Relaxed structures: P-6m2 MoC(10-11) on P6/mmm Li3N(10-10)

4 cells of MoC(10-11) on 3 of Li3N(10-10), with [11-2-3] along [0001]; the film is strained by −0.2% and −5.0% in the plane and +2.2% along its normal. The learned potential PET-MAD placed the film on the substrate, for up to three pairs of terminations. DFT then relaxed up to 6 Å on each side of the interface, with the rest of the substrate held and the rest of the film rigid, and the same atoms of each slab alone.

The interface (28 C, 72 Li, 28 Mo and 24 N atoms), relaxed in r2SCAN+rVV10:
152
Lattice="0 3.8532 0 -10.8318 0 0 0 0 50.4" pbc="T T F"
Li -10.829 1.922 6.721
Li -7.218 1.922 6.721
Li -3.608 1.922 6.721
Li -9.023 3.852 7.722
Li -5.412 3.852 7.722
Li -1.801 3.852 7.722
N -9.027 1.925 7.775
N -5.417 1.925 7.775
N -1.806 1.925 7.775
Li -7.224 1.924 8.811
Li -3.614 1.924 8.811
Li -0.003 1.924 8.811
Li -9.032 1.928 9.834
Li -5.422 1.928 9.834
Li -1.811 1.928 9.834
Li -7.221 0.002 10.875
Li -3.61 0.002 10.875
Li 0.001 0.002 10.875
N -7.222 1.928 10.874
N -3.611 1.928 10.874
N 0 1.928 10.874
Li -9.027 1.927 11.9
Li -5.416 1.927 11.9
Li -1.805 1.927 11.9
Li -7.221 1.927 12.942
Li -3.611 1.927 12.942
Li 0 1.927 12.942
Li -9.027 0 13.984
Li -5.416 0 13.984
Li -1.805 0 13.984
N -9.027 1.927 13.984
N -5.416 1.927 13.984
N -1.805 1.927 13.984
Li -7.221 1.927 15.027
Li -3.611 1.927 15.027
Li 0 1.927 15.027
Li -9.027 1.927 16.069
Li -5.416 1.927 16.069
Li -1.805 1.927 16.069
Li -7.221 0 17.111
Li -3.611 0 17.111
Li 0 0 17.111
N -7.221 1.927 17.111
N -3.611 1.927 17.111
N 0 1.927 17.111
Li -9.027 1.927 18.154
Li -5.416 1.927 18.154
Li -1.805 1.927 18.154
Li -7.221 1.927 19.196
Li -3.611 1.927 19.196
Li 0 1.927 19.196
Li -9.027 0 20.238
Li -5.416 0 20.238
Li -1.805 0 20.238
N -9.027 1.927 20.238
N -5.416 1.927 20.238
N -1.805 1.927 20.238
Li -7.221 1.927 21.28
Li -3.611 1.927 21.28
Li 0 1.927 21.28
Li -9.027 1.927 22.323
Li -5.416 1.927 22.323
Li -1.805 1.927 22.323
Li -7.221 0 23.365
Li -3.611 0 23.365
Li 0 0 23.365
N -7.221 1.927 23.365
N -3.611 1.927 23.365
N 0 1.927 23.365
Li -9.027 1.927 24.407
Li -5.416 1.927 24.407
Li -1.805 1.927 24.407
Li -7.221 1.927 25.45
Li -3.611 1.927 25.45
Li 0 1.927 25.45
Li -5.488 0.001 26.443
N -1.863 2.103 26.418
Li -1.84 0.165 26.467
N -8.98 1.884 26.502
N -5.415 1.919 26.528
Li -8.962 3.811 26.492
Li -0.038 2.099 27.38
Li -3.744 2.377 27.541
Li -7.093 1.866 27.649
Li -1.884 2.101 28.43
Li -9.147 1.614 28.547
Li -5.207 1.372 28.764
N -0.149 1.924 29.216
Li -0.075 3.85 29.364
N -3.656 2.217 29.793
N -6.832 1.328 29.86
Li -3.291 0.264 30.077
Li -5.544 3.133 30.112
Li -7.733 3.217 30.2
Li -1.551 1.629 30.505
Li -10.1 2.158 30.792
Mo -6.572 1.3 31.846
Mo -3.765 2.295 31.911
Mo -9.224 0.38 32.243
C -5.747 3.238 32.223
Mo -1.071 3.341 32.236
C -3.007 0.379 32.288
C -8.449 2.295 32.298
C -0.317 1.393 32.437
Mo -4.572 0.341 33.865
Mo -7.239 3.201 33.903
Mo -1.891 1.331 33.984
Mo -9.985 2.255 34.02
C -9.177 0.312 34.301
C -6.479 1.28 34.267
C -3.803 2.276 34.251
C -1.08 3.246 34.303
Mo -5.316 2.216 35.837
Mo -10.745 0.298 35.885
Mo -8.007 1.253 35.853
Mo -2.637 3.195 35.865
C -4.533 0.291 36.157
C -1.829 1.264 36.178
C -9.939 2.218 36.189
C -7.221 3.175 36.16
Mo -6.07 0.256 37.76
Mo -3.362 1.219 37.76
Mo -0.654 2.183 37.76
Mo -8.778 3.146 37.76
C -10.694 0.253 38.086
C -7.986 1.216 38.086
C -5.278 2.179 38.086
C -2.571 3.143 38.086
Mo -1.409 0.204 39.669
Mo -9.533 1.168 39.669
Mo -6.825 2.131 39.669
Mo -4.117 3.094 39.669
C -6.033 0.193 39.982
C -3.325 1.156 39.982
C -0.617 2.119 39.982
C -8.741 3.082 39.982
Mo -7.581 0.154 41.588
Mo -4.873 1.118 41.588
Mo -2.165 2.081 41.588
Mo -10.289 3.044 41.588
C -1.378 0.153 41.875
C -9.502 1.116 41.875
C -6.794 2.08 41.875
C -4.086 3.043 41.875
Mo -2.95 0.144 43.478
Mo -0.242 1.107 43.478
Mo -8.365 2.07 43.478
Mo -5.657 3.034 43.478
C -7.537 0.091 43.726
C -4.83 1.054 43.726
C -2.122 2.018 43.726
C -10.245 2.981 43.726

The strained slab of P-6m2 MoC(10-11) alone (28 C and 28 Mo atoms), relaxed in r2SCAN+rVV10:
56
Lattice="0 3.8532 0 -10.8318 0 0 0 0 25.6" pbc="T T F"
Mo -9.265 0.359 7.001
Mo -6.557 1.323 7.001
Mo -3.849 2.286 7.001
Mo -1.141 3.249 7.001
C -3.055 0.343 7.237
C -0.348 1.307 7.237
C -8.472 2.27 7.237
C -5.763 3.233 7.237
Mo -4.602 0.313 8.841
Mo -1.895 1.276 8.841
Mo -10.018 2.239 8.841
Mo -7.31 3.203 8.841
C -9.226 0.313 9.119
C -6.518 1.276 9.119
C -3.811 2.239 9.119
C -1.103 3.203 9.119
Mo -10.777 0.276 10.735
Mo -8.069 1.24 10.735
Mo -5.361 2.203 10.735
Mo -2.653 3.166 10.735
C -4.564 0.271 11.048
C -1.856 1.235 11.048
C -9.98 2.198 11.048
C -7.272 3.161 11.048
Mo -6.107 0.236 12.636
Mo -3.399 1.2 12.636
Mo -0.692 2.163 12.636
Mo -8.815 3.126 12.636
C -10.732 0.233 12.961
C -8.024 1.197 12.961
C -5.316 2.16 12.961
C -2.608 3.123 12.961
Mo -1.447 0.185 14.544
Mo -9.571 1.148 14.544
Mo -6.863 2.112 14.544
Mo -4.155 3.075 14.544
C -6.071 0.173 14.857
C -3.363 1.136 14.857
C -0.655 2.1 14.857
C -8.779 3.063 14.857
Mo -7.619 0.135 16.463
Mo -4.911 1.098 16.463
Mo -2.203 2.061 16.463
Mo -10.327 3.025 16.463
C -1.415 0.134 16.751
C -9.539 1.097 16.751
C -6.831 2.06 16.751
C -4.123 3.023 16.751
Mo -2.987 0.124 18.354
Mo -0.279 1.088 18.354
Mo -8.403 2.051 18.354
Mo -5.695 3.014 18.354
C -7.575 0.072 18.601
C -4.867 1.035 18.601
C -2.159 1.998 18.601
C -10.283 2.962 18.601
